Relaxed structures from a DFT study of these cases:
- rutile TiO2 with 2 Zn for Ti and 4 Ta for Ti in 12 formula units; lowest arrangement found, stress-free
- anatase TiO2 with 2 Zn for Ti and 4 Ta for Ti in 12 formula units; lowest arrangement found, stress-free
- α-PbO2-type TiO2 with 2 Zn for Ti and 4 Ta for Ti in 12 formula units; lowest arrangement found, stress-free

They can include metastable forms, forms that only their symmetry keeps from distorting, and reference structures, such as a clean host or a free molecule. Many lattices were held, and may come from another functional. Learned potentials proposed many of the starting structures, and made any amorphous part.

A crystal, started in the rutile structure (Ta2Ti3ZnO12), loosely relaxed in PBEsol with the lattice free:
{"group": "Pmmn", "origin": 2, "cell": {"a": 6.573, "b": 6.61, "c": 9.05}, "sites": [["O", "4e", 0.25, 0.5511, 0.1638], ["O", "4e", 0.25, 0.5523, 0.8371], ["O", "4e", 0.25, 0.5623, 0.5013], ["O", "4f", 0.0427, 0.25, 0.6777], ["O", "4f", 0.0438, 0.25, 0.3193], ["O", "4f", 0.054, 0.25, 0.0007], ["Ta", "2a", 0.25, 0.25, 0.8268], ["Ta", "2b", 0.25, 0.75, 0.0064], ["Ti", "2a", 0.25, 0.25, 0.1829], ["Ti", "2b", 0.25, 0.75, 0.3471], ["Ti", "2b", 0.25, 0.75, 0.6576], ["Zn", "2a", 0.25, 0.25, 0.4961]]}

A crystal, started in the rutile structure (Ta2Ti3ZnO12), loosely relaxed in PBEsol with the lattice free:
{"group": "Pmm2", "cell": {"a": 6.574, "b": 6.608, "c": 9.037}, "sites": [["O", "2e", 0.1967, 0, 0.1679], ["O", "2e", 0.2017, 0, 0.486], ["O", "2e", 0.2068, 0, 0.8444], ["O", "2f", 0.2929, 0.5, 0.4888], ["O", "2f", 0.2938, 0.5, 0.8492], ["O", "2f", 0.3039, 0.5, 0.1658], ["O", "2g", 0, 0.3012, 0.3306], ["O", "2g", 0, 0.3027, 0.0037], ["O", "2g", 0, 0.3123, 0.6681], ["O", "2h", 0.5, 0.1903, 0.6679], ["O", "2h", 0.5, 0.1951, 0.0043], ["O", "2h", 0.5, 0.1973, 0.3299], ["Ta", "1a", 0, 0, 0.996], ["Ta", "1b", 0, 0.5, 0.1723], ["Ta", "1c", 0.5, 0, 0.503], ["Ta", "1d", 0.5, 0.5, 0.3386], ["Ti", "1a", 0, 0, 0.3381], ["Ti", "1b", 0, 0.5, 0.5136], ["Ti", "1b", 0, 0.5, 0.8243], ["Ti", "1c", 0.5, 0, 0.1533], ["Ti", "1c", 0.5, 0, 0.8296], ["Ti", "1d", 0.5, 0.5, 0.9854], ["Zn", "1a", 0, 0, 0.6642], ["Zn", "1d", 0.5, 0.5, 0.6722]]}

A crystal, started in the rutile structure (Ta2Ti3ZnO12), loosely relaxed in PBEsol with the lattice free:
{"group": "Cmmm", "cell": {"a": 6.565, "b": 6.613, "c": 9.026}, "sites": [["O", "4g", 0.1884, 0, 0], ["O", "4j", 0, 0.3029, 0.5], ["O", "8n", 0, 0.2921, 0.1779], ["O", "8o", 0.1958, 0, 0.3383], ["Ta", "4l", 0, 0.5, 0.3253], ["Ti", "2d", 0, 0, 0.5], ["Ti", "4k", 0, 0, 0.1574], ["Zn", "2b", 0, 0.5, 0]]}

A crystal, started in the rutile structure (Ta2Ti3ZnO12), loosely relaxed in PBEsol with the lattice free:
{"group": "Pm", "cell": {"a": 6.579, "b": 6.598, "c": 9.036, "beta": 90.0}, "sites": [["O", "1a", 0.1931, 0, 0.341], ["O", "1a", 0.2006, 0, 0.6601], ["O", "1a", 0.2059, 0, 0.0163], ["O", "1a", 0.791, 0, 0.0188], ["O", "1a", 0.7985, 0, 0.6588], ["O", "1a", 0.7999, 0, 0.3395], ["O", "1b", 0.2901, 0.5, 0.0179], ["O", "1b", 0.2923, 0.5, 0.6582], ["O", "1b", 0.3017, 0.5, 0.3402], ["O", "1b", 0.6944, 0.5, 0.3398], ["O", "1b", 0.7036, 0.5, 0.6577], ["O", "1b", 0.7057, 0.5, 0.0188], ["O", "2c", 0.4971, 0.1958, 0.1775], ["O", "2c", 0.4982, 0.1965, 0.5016], ["O", "2c", 0.4996, 0.19, 0.8405], ["O", "2c", 0.9974, 0.3121, 0.839], ["O", "2c", 0.9984, 0.3007, 0.5031], ["O", "2c", 0.9986, 0.3031, 0.1759], ["Ta", "1a", 0.0036, 0, 0.1687], ["Ta", "1a", 0.5032, 0, 0.6721], ["Ta", "1b", 0.497, 0.5, 0.1674], ["Ta", "1b", 0.9972, 0.5, 0.3454], ["Ti", "1a", 0.0067, 0, 0.5122], ["Ti", "1a", 0.5016, 0, 0.999], ["Ti", "1a", 0.5086, 0, 0.3363], ["Ti", "1b", 0.4972, 0.5, 0.5205], ["Ti", "1b", 0.9974, 0.5, 0.6829], ["Ti", "1b", 0.9975, 0.5, 0.9936], ["Zn", "1a", 0.9979, 0, 0.8374], ["Zn", "1b", 0.4979, 0.5, 0.8365]]}

A crystal, started in the rutile structure (Ta2Ti3ZnO12), relaxed in PBEsol with the lattice free:
{"group": "Cmm2", "cell": {"a": 6.572, "b": 6.607, "c": 9.055}, "sites": [["O", "4d", 0.1961, 0, 0.1649], ["O", "4d", 0.2061, 0, 0.4844], ["O", "4d", 0.2074, 0, 0.8427], ["O", "4e", 0, 0.3006, 0.3283], ["O", "4e", 0, 0.3028, 0.0015], ["O", "4e", 0, 0.3122, 0.6647], ["Ta", "2a", 0, 0, 0.9921], ["Ta", "2b", 0, 0.5, 0.1718], ["Ti", "2a", 0, 0, 0.3483], ["Ti", "2b", 0, 0.5, 0.509], ["Ti", "2b", 0, 0.5, 0.8193], ["Zn", "2a", 0, 0, 0.6613]]}

A crystal, started in the rutile structure (Ta2Ti3ZnO12), relaxed in r2SCAN+rVV10 with the lattice free:
{"group": "Cmm2", "cell": {"a": 6.555, "b": 6.593, "c": 9.084}, "sites": [["O", "4d", 0.1962, 0, 0.1648], ["O", "4d", 0.2056, 0, 0.4846], ["O", "4d", 0.2069, 0, 0.8428], ["O", "4e", 0, 0.3008, 0.3281], ["O", "4e", 0, 0.3027, 0.0018], ["O", "4e", 0, 0.3121, 0.6649], ["Ta", "2a", 0, 0, 0.9918], ["Ta", "2b", 0, 0.5, 0.1718], ["Ti", "2a", 0, 0, 0.3481], ["Ti", "2b", 0, 0.5, 0.509], ["Ti", "2b", 0, 0.5, 0.8191], ["Zn", "2a", 0, 0, 0.6613]]}

A crystal, started in the rutile structure (Ta2Ti3ZnO12), relaxed in LDA with the lattice free:
{"group": "Cmm2", "cell": {"a": 6.524, "b": 6.547, "c": 8.986}, "sites": [["O", "4d", 0.1958, 0, 0.1654], ["O", "4d", 0.2063, 0, 0.4851], ["O", "4d", 0.2075, 0, 0.8416], ["O", "4e", 0, 0.3002, 0.3292], ["O", "4e", 0, 0.3032, 0.0008], ["O", "4e", 0, 0.3109, 0.6648], ["Ta", "2a", 0, 0, 0.9914], ["Ta", "2b", 0, 0.5, 0.172], ["Ti", "2a", 0, 0, 0.3485], ["Ti", "2b", 0, 0.5, 0.5091], ["Ti", "2b", 0, 0.5, 0.8191], ["Zn", "2a", 0, 0, 0.6608]]}

A crystal, started in the columbite structure (24 O, 4 Ta, 6 Ti and 2 Zn atoms), loosely relaxed in PBEsol with the lattice free:
36
Lattice="4.5957 0.0001 -4.9437 4.6372 5.6168 0.0384 4.6422 -5.5865 4.9868" pbc="T T T"
Zn 4.607 1.014 -3.729
Ti 6.817 3.779 -3.669
O 5.725 -0.706 -2.852
O 5.927 2.221 -2.801
O 7.916 -2.207 -2.12
O 3.563 0.646 -1.994
O 8.116 0.742 -2.022
O 7.993 3.483 -2.025
Ta 4.633 -0.966 -1.286
Ti 6.808 1.912 -1.253
Zn 9.246 -1.049 -1.198
Ti 11.705 1.914 -1.126
O 1.064 0.59 -0.488
O 5.882 -2.081 -0.364
O 5.655 0.685 -0.39
O 5.88 3.471 -0.355
O 10.562 -2.203 -0.269
O 10.364 0.779 -0.319
O 7.94 -3.35 0.397
O 12.785 -0.752 0.443
O 3.575 -0.679 0.43
O 3.407 2.069 0.439
O 7.984 2.165 0.436
O 8.184 -0.602 0.53
Ta 9.261 0.974 1.223
Ti 2.362 -1.867 1.283
Ti 7.039 -1.811 1.261
Ta 4.678 0.91 1.418
O 5.72 -0.657 2.015
O 5.879 -3.455 2.126
O 10.301 -0.626 2.116
O 5.893 2.167 2.123
O 8.003 -2.11 2.923
O 8.231 0.681 2.968
Ta 6.93 -3.75 3.806
Ti 9.228 -0.967 3.9

A crystal, started in the columbite structure (24 O, 4 Ta, 6 Ti and 2 Zn atoms), loosely relaxed in PBEsol with the lattice free:
36
Lattice="4.593 -0.0011 -4.9419 4.629 5.6111 0.0345 4.6471 -5.5953 4.9908" pbc="T T T"
Zn 4.577 1.019 -3.651
Ti 6.82 3.728 -3.638
O 5.69 -0.729 -2.822
O 5.914 2.233 -2.783
O 7.925 -2.212 -2.108
O 8.123 0.721 -2.055
O 3.544 0.632 -1.957
O 7.989 3.484 -2.018
Ti 4.585 -0.979 -1.311
Ti 6.887 1.857 -1.268
Zn 9.26 -1.054 -1.191
Ti 11.664 1.948 -1.141
O 1.043 0.61 -0.451
O 5.865 -2.08 -0.387
O 5.683 0.699 -0.393
O 10.348 0.759 -0.331
O 5.875 3.475 -0.343
O 10.567 -2.211 -0.249
O 7.92 -3.366 0.396
O 3.581 -0.685 0.43
O 3.402 2.096 0.436
O 7.975 2.17 0.425
O 12.747 -0.723 0.474
O 8.177 -0.607 0.539
Ti 6.946 -1.82 1.152
Ta 9.236 0.986 1.185
Ti 2.352 -1.803 1.311
Ta 4.711 0.884 1.336
O 5.723 -0.674 2.028
O 5.867 -3.466 2.131
O 10.297 -0.626 2.141
O 5.899 2.138 2.101
O 7.992 -2.14 2.915
O 8.227 0.666 2.967
Ta 6.932 -3.764 3.801
Ta 9.214 -0.98 3.865

A crystal, started in the columbite structure (24 O, 4 Ta, 6 Ti and 2 Zn atoms), loosely relaxed in PBEsol with the lattice free:
36
Lattice="4.5971 0.011 -4.9448 4.6507 5.6298 0.0373 4.6292 -5.5785 4.9868" pbc="T T T"
Ta 4.664 0.987 -3.752
Ta 7.026 3.785 -3.653
O 5.645 -0.631 -2.9
O 5.894 2.174 -2.82
O 7.976 -2.111 -2.028
O 3.572 0.671 -2.042
O 8.035 3.529 -2.025
O 8.168 0.699 -1.931
Ta 9.2 -0.882 -1.289
Ti 11.45 1.95 -1.218
Ti 4.613 -0.946 -1.067
Ti 6.888 1.821 -1.099
O 5.703 0.628 -0.465
O 1.13 0.772 -0.372
O 5.88 -2.121 -0.344
O 10.48 -2.023 -0.33
O 10.291 0.733 -0.338
O 5.961 3.398 -0.309
O 7.979 -3.428 0.446
O 3.546 -0.759 0.395
O 3.336 2.242 0.364
O 8.206 -0.637 0.484
O 12.825 -0.54 0.538
O 8.002 2.117 0.474
Ti 2.189 -1.853 1.208
Ti 7 -1.834 1.311
Zn 4.645 1.033 1.26
Ta 9.255 1.007 1.413
O 5.87 -3.427 2.123
O 5.754 -0.685 2.126
O 10.324 -0.597 2.068
O 5.958 2.246 2.185
O 7.938 -2.183 2.864
O 8.154 0.767 2.955
Ti 7.068 -3.692 3.755
Zn 9.271 -1.019 3.772

A crystal, started in the columbite structure (24 O, 4 Ta, 6 Ti and 2 Zn atoms), loosely relaxed in PBEsol with the lattice free:
36
Lattice="4.5971 0.0067 -4.9489 4.6323 5.6194 0.025 4.6296 -5.5948 4.9865" pbc="T T T"
Ta 4.612 1.015 -3.775
Ta 6.988 3.782 -3.667
O 5.632 -0.64 -2.899
O 5.872 2.157 -2.843
O 3.552 0.656 -2.076
O 7.963 -2.118 -2.04
O 8.131 0.67 -1.978
O 8.015 3.507 -2.045
Ta 9.178 -0.883 -1.211
Ti 11.448 1.836 -1.213
Ti 4.652 -0.97 -1.122
Ti 6.903 1.769 -1.133
O 5.687 0.606 -0.491
O 5.851 -2.136 -0.382
O 1.106 0.741 -0.369
O 10.247 0.7 -0.362
O 5.905 3.379 -0.369
O 10.451 -2.076 -0.348
O 3.299 2.234 0.334
O 7.949 -3.444 0.401
O 3.549 -0.735 0.379
O 8.14 -0.676 0.464
O 12.801 -0.575 0.508
O 7.971 2.096 0.465
Ta 2.235 -1.901 1.195
Zn 4.606 1.014 1.228
Ti 6.91 -1.837 1.323
Ti 9.245 0.977 1.424
O 10.295 -0.611 2.018
O 5.832 -3.469 2.09
O 5.703 -0.699 2.139
O 5.921 2.213 2.17
O 7.901 -2.218 2.836
O 8.133 0.761 2.909
Ti 7.028 -3.727 3.719
Zn 9.218 -0.996 3.696

A crystal, started in the columbite structure (24 O, 4 Ta, 6 Ti and 2 Zn atoms), loosely relaxed in PBEsol with the lattice free:
36
Lattice="4.6064 0.0006 -4.9582 4.6191 5.61 0.011 4.6246 -5.6046 4.9756" pbc="T T T"
Ti 4.602 0.999 -3.775
Ta 6.959 3.811 -3.647
O 5.645 -0.663 -2.893
O 5.859 2.128 -2.875
O 7.99 -2.131 -2.051
O 3.568 0.632 -2.076
O 8.139 0.655 -1.995
O 8.004 3.483 -2.049
Ta 9.211 -0.865 -1.289
Ti 6.849 1.77 -1.208
Ti 11.485 1.819 -1.208
Ti 4.674 -0.988 -1.147
O 5.686 0.594 -0.497
O 5.882 -2.15 -0.384
O 10.464 -2.093 -0.382
O 10.264 0.683 -0.382
O 5.888 3.36 -0.381
O 1.066 0.727 -0.343
O 7.977 -3.469 0.423
O 3.554 -0.748 0.361
O 8.177 -0.676 0.442
O 7.959 2.075 0.433
O 3.311 2.237 0.355
O 12.776 -0.591 0.51
Ta 2.221 -1.89 1.202
Zn 4.632 1.012 1.224
Ti 6.973 -1.848 1.253
Ti 9.171 0.964 1.356
O 10.282 -0.611 2.034
O 5.819 -3.475 2.082
O 5.732 -0.724 2.107
O 5.935 2.197 2.171
O 7.898 -2.209 2.833
O 8.129 0.744 2.881
Ta 6.979 -3.77 3.705
Zn 9.191 -0.972 3.732

A crystal, started in the columbite structure (Ta2Ti3ZnO12), relaxed in PBEsol with the lattice free:
{"group": "P-1", "cell": {"a": 6.747, "b": 7.284, "c": 8.809, "alpha": 81.4, "beta": 86.53, "gamma": 64.48}, "sites": [["O", "2i", 0.0098, 0.3025, 0.0713], ["O", "2i", 0.0776, 0.0242, 0.3423], ["O", "2i", 0.1079, 0.6387, 0.462], ["O", "2i", 0.1599, 0.3319, 0.774], ["O", "2i", 0.1835, 0.9861, 0.8995], ["O", "2i", 0.231, 0.684, 0.1864], ["O", "2i", 0.2739, 0.2839, 0.3266], ["O", "2i", 0.3271, 0.0336, 0.5855], ["O", "2i", 0.3511, 0.6319, 0.7509], ["O", "2i", 0.4093, 0.3711, 0.0068], ["O", "2i", 0.4375, 0.976, 0.1399], ["O", "2i", 0.4842, 0.683, 0.4389], ["Ta", "2i", 0.2668, 0.7041, 0.9635], ["Ta", "2i", 0.3784, 0.9701, 0.3556], ["Ti", "2i", 0.052, 0.159, 0.6861], ["Ti", "2i", 0.2751, 0.2041, 0.9638], ["Ti", "2i", 0.3844, 0.4632, 0.3596], ["Zn", "2i", 0.0644, 0.6263, 0.6864]]}

A crystal, started in the columbite structure (Ta2Ti3ZnO12), loosely relaxed in r2SCAN+rVV10 with the lattice free:
{"group": "P-1", "cell": {"a": 6.744, "b": 7.274, "c": 8.806, "alpha": 81.39, "beta": 86.47, "gamma": 64.54}, "sites": [["O", "2i", 0.0089, 0.3037, 0.0717], ["O", "2i", 0.0772, 0.0252, 0.343], ["O", "2i", 0.1071, 0.638, 0.4617], ["O", "2i", 0.161, 0.3313, 0.7738], ["O", "2i", 0.1825, 0.9864, 0.8998], ["O", "2i", 0.2313, 0.685, 0.1866], ["O", "2i", 0.2742, 0.2837, 0.3256], ["O", "2i", 0.3277, 0.0326, 0.5856], ["O", "2i", 0.3505, 0.6333, 0.7508], ["O", "2i", 0.4091, 0.3714, 0.0075], ["O", "2i", 0.4371, 0.9755, 0.1398], ["O", "2i", 0.4847, 0.6826, 0.4383], ["Ta", "2i", 0.2667, 0.7043, 0.9637], ["Ta", "2i", 0.3784, 0.9701, 0.3553], ["Ti", "2i", 0.0518, 0.1587, 0.6856], ["Ti", "2i", 0.2743, 0.2045, 0.964], ["Ti", "2i", 0.385, 0.4627, 0.3594], ["Zn", "2i", 0.0643, 0.6264, 0.6864]]}

A crystal, started in the columbite structure (Ta2Ti3ZnO12), loosely relaxed in LDA with the lattice free:
{"group": "P-1", "cell": {"a": 6.693, "b": 7.215, "c": 8.737, "alpha": 81.5, "beta": 86.54, "gamma": 64.47}, "sites": [["O", "2i", 0.0102, 0.3037, 0.0723], ["O", "2i", 0.0751, 0.0262, 0.3424], ["O", "2i", 0.1078, 0.6387, 0.4631], ["O", "2i", 0.1602, 0.3333, 0.773], ["O", "2i", 0.1824, 0.9882, 0.899], ["O", "2i", 0.2304, 0.6848, 0.1871], ["O", "2i", 0.2728, 0.2845, 0.3269], ["O", "2i", 0.3278, 0.0327, 0.5858], ["O", "2i", 0.3509, 0.6315, 0.7506], ["O", "2i", 0.4093, 0.3717, 0.0073], ["O", "2i", 0.437, 0.976, 0.1388], ["O", "2i", 0.4836, 0.6822, 0.4385], ["Ta", "2i", 0.2663, 0.7043, 0.9633], ["Ta", "2i", 0.3778, 0.971, 0.3552], ["Ti", "2i", 0.0522, 0.1589, 0.6862], ["Ti", "2i", 0.275, 0.2042, 0.9635], ["Ti", "2i", 0.384, 0.4648, 0.3605], ["Zn", "2i", 0.064, 0.627, 0.6865]]}
